Relaxed structures: Pmn21 Ag3PS4(010) on Fm-3m HgF2(111)

1 cell of Ag3PS4(010) on 4 of HgF2(111), with [001] along [1-21]; the film is strained by +4.6% and +3.7% in the plane and −4.9% along its normal. The learned potential PET-MAD placed the film on the substrate, for up to three pairs of terminations. DFT then relaxed up to 6 Å on each side of the interface, with the rest of the substrate held and the rest of the film rigid, and the same atoms of each slab alone.

The interface (24 Ag, 56 F, 28 Hg, 8 P and 32 S atoms), relaxed in r2SCAN+rVV10:
148
Lattice="0 6.7851 0 -7.8347 0 0 0 0 60.48" pbc="T T F"
F -3.919 2.269 7.043
F -0.002 2.269 7.043
F -5.878 5.662 7.043
F -1.961 5.662 7.043
Hg -3.92 0.006 7.801
Hg -0.002 0.006 7.801
Hg -5.878 3.399 7.801
Hg -1.961 3.399 7.801
F -5.879 1.136 8.602
F -1.961 1.136 8.602
F -3.92 4.528 8.602
F -0.003 4.528 8.602
F -3.921 0 10.241
F -0.004 0 10.241
F -5.88 3.393 10.241
F -1.962 3.393 10.241
Hg -5.876 1.13 11.011
Hg -1.959 1.13 11.011
Hg -3.918 4.522 11.011
Hg 0 4.522 11.011
F -3.917 2.262 11.814
F 0 2.262 11.814
F -5.876 5.654 11.814
F -1.959 5.654 11.814
F -5.876 1.131 13.413
F -1.959 1.131 13.413
F -3.917 4.523 13.413
F 0 4.523 13.413
Hg -3.917 2.262 14.213
Hg 0 2.262 14.213
Hg -5.876 5.654 14.213
Hg -1.959 5.654 14.213
F -3.917 0 15.013
F 0 0 15.013
F -5.876 3.393 15.013
F -1.959 3.393 15.013
F -3.917 2.262 16.612
F 0 2.262 16.612
F -5.876 5.654 16.612
F -1.959 5.654 16.612
Hg -3.917 0 17.412
Hg 0 0 17.412
Hg -5.876 3.393 17.412
Hg -1.959 3.393 17.412
F -5.876 1.131 18.211
F -1.959 1.131 18.211
F -3.917 4.523 18.211
F 0 4.523 18.211
F -3.917 0 19.81
F 0 0 19.81
F -5.876 3.393 19.81
F -1.959 3.393 19.81
Hg -5.876 1.131 20.61
Hg -1.959 1.131 20.61
Hg -3.917 4.523 20.61
Hg 0 4.523 20.61
F -3.917 2.262 21.41
F 0 2.262 21.41
F -5.876 5.654 21.41
F -1.959 5.654 21.41
F -5.858 1.158 22.974
F -1.975 1.16 22.976
F -3.913 4.509 23.016
F 0.001 4.49 23.02
Hg -3.921 2.263 23.789
Hg -0.001 2.287 23.812
Hg -5.873 5.648 23.762
Hg -1.967 5.65 23.76
F -3.923 0.036 24.54
F -0.009 0.072 24.472
F -5.847 3.312 24.698
F -2.001 3.31 24.699
F -5.957 5.601 26.042
F -1.884 5.597 26.041
F -3.924 2.219 26.347
F -0.002 2.35 26.251
Hg -0.008 0.001 26.843
Hg -3.925 0.088 26.907
Hg -5.897 3.421 27.049
Hg -1.949 3.412 27.049
F -3.928 4.892 27.695
F -6.011 0.842 27.901
F -1.845 0.837 27.905
F -0.01 4.777 28.046
S -5.703 3.485 29.577
S -2.135 3.474 29.573
Ag -5.819 5.949 29.689
Ag -2.033 5.94 29.686
S -3.92 0.727 30.396
P -3.92 2.756 30.402
Ag -0.001 2.635 30.849
S -0.012 0.122 30.879
S -3.914 3.555 32.31
Ag -3.921 6.103 32.556
P -0.006 6.173 32.801
S -0.008 4.124 32.937
Ag -5.877 2.525 33.504
Ag -1.972 2.512 33.536
S -6.125 0.072 33.762
S -1.72 0.056 33.775
S -5.639 3.444 35.925
S -2.205 3.457 35.938
Ag -5.975 5.902 36.153
Ag -1.902 5.964 36.192
S -3.96 0.712 36.803
P -3.922 2.763 36.871
Ag -7.804 2.813 37.217
S -7.83 0.195 37.457
S -3.911 3.591 38.758
Ag -3.894 6.205 39.011
P -0.005 6.159 39.345
S -0.036 4.109 39.422
Ag -5.819 2.572 40.02
Ag -2.057 2.514 40.055
S -6.125 0.072 40.281
S -1.72 0.056 40.294
S -5.639 3.444 42.444
S -2.205 3.457 42.457
Ag -5.975 5.902 42.672
Ag -1.902 5.964 42.712
S -3.96 0.712 43.322
P -3.922 2.763 43.391
Ag -7.804 2.813 43.736
S -7.83 0.195 43.977
S -3.911 3.591 45.277
Ag -3.894 6.205 45.53
S -0.036 4.109 45.942
P -0.005 6.159 45.864
Ag -5.819 2.572 46.539
Ag -2.057 2.514 46.574
S -6.125 0.072 46.8
S -1.72 0.056 46.813
S -5.639 3.444 48.963
S -2.205 3.457 48.976
Ag -5.905 5.911 49.201
Ag -1.96 5.93 49.246
S -3.934 0.715 49.82
P -3.923 2.764 49.912
Ag -0.002 2.695 50.28
S -7.832 0.096 50.478
S -3.925 3.544 51.831
Ag -3.885 6.184 52.045
P -7.827 6.136 52.427
S -0.004 4.072 52.529
Ag -5.97 2.31 52.596
Ag -1.879 2.309 52.593
S -1.687 0.004 53.394
S -6.124 6.782 53.378

The strained slab of Pmn21 Ag3PS4(010) alone (24 Ag, 8 P and 32 S atoms), relaxed in r2SCAN+rVV10:
64
Lattice="0 6.7851 0 -7.8347 0 0 0 0 38.4" pbc="T T F"
S -5.607 3.374 7.191
S -2.2 3.367 7.207
Ag -5.789 5.677 7.982
Ag -2.066 5.682 7.976
S -3.922 0.658 8.065
P -3.908 2.733 8.164
Ag -7.803 2.748 8.51
S -0.006 0.134 8.73
S -3.915 3.489 10.11
Ag -3.919 6.08 10.308
P -0.004 6.137 10.649
S -0.013 4.089 10.734
Ag -5.876 2.507 11.326
Ag -1.987 2.491 11.364
S -6.123 0.045 11.591
S -1.718 0.029 11.604
S -5.637 3.417 13.755
S -2.204 3.431 13.767
Ag -5.973 5.875 13.982
Ag -1.901 5.937 14.022
S -3.958 0.685 14.632
P -3.92 2.736 14.701
Ag -7.802 2.786 15.046
S -7.828 0.169 15.287
S -3.909 3.564 16.588
Ag -3.892 6.178 16.84
P -0.003 6.132 17.175
S -0.035 4.083 17.252
Ag -5.818 2.545 17.85
Ag -2.055 2.487 17.884
S -6.123 0.045 18.11
S -1.718 0.029 18.123
S -5.637 3.417 20.274
S -2.204 3.431 20.287
Ag -5.973 5.875 20.502
Ag -1.901 5.937 20.541
S -3.958 0.685 21.151
P -3.92 2.736 21.22
Ag -7.802 2.786 21.565
S -7.828 0.169 21.806
S -3.909 3.564 23.107
Ag -3.892 6.178 23.36
P -0.003 6.132 23.694
S -0.035 4.083 23.771
Ag -5.818 2.545 24.369
Ag -2.055 2.487 24.404
S -6.123 0.045 24.63
S -1.718 0.029 24.642
S -5.637 3.417 26.793
S -2.204 3.431 26.806
Ag -5.903 5.884 27.03
Ag -1.958 5.903 27.075
S -3.933 0.689 27.65
P -3.921 2.737 27.742
Ag 0 2.668 28.109
S -7.83 0.069 28.307
S -3.923 3.517 29.66
Ag -3.883 6.157 29.874
P -7.826 6.11 30.256
Ag -5.968 2.283 30.425
Ag -1.877 2.282 30.422
S -0.003 4.045 30.358
S -6.122 6.755 31.208
S -1.685 6.762 31.223
